Relaxed surfaces of TaWZr3N3 (P4/nmm)

Miller indices refer to the conventional cell with roughly a = 3.2 Å, c = 20.4 Å. A slab's termination, or an adsorbate's site, needn't be the most stable one. Unless it was free, the lattice is the bulk crystal's, which may come from another functional.

A (001) slab (6 N, 2 Ta, 2 W and 6 Zr atoms), relaxed in r2SCAN with the first 8 atoms held:
16
Lattice="3.2531 0 0 0 3.2531 0 0 0 32.9944" pbc="T T F"
W 2.44 2.44 11.825
Ta 0.813 0.813 13.297
Ta 2.44 2.44 15.053
W 0.813 0.813 16.525
Zr 2.44 2.44 18.453
N 0.813 0.813 18.654
Zr 0.813 0.813 20.82
N 2.44 2.44 20.851
N 0.813 0.813 7.493
Zr 2.44 2.44 7.634
N 2.44 2.44 9.69
Zr 0.813 0.813 9.907
N 0.813 0.813 23.125
Zr 2.44 2.44 23.166
Zr 0.813 0.813 25.321
N 2.44 2.44 25.505
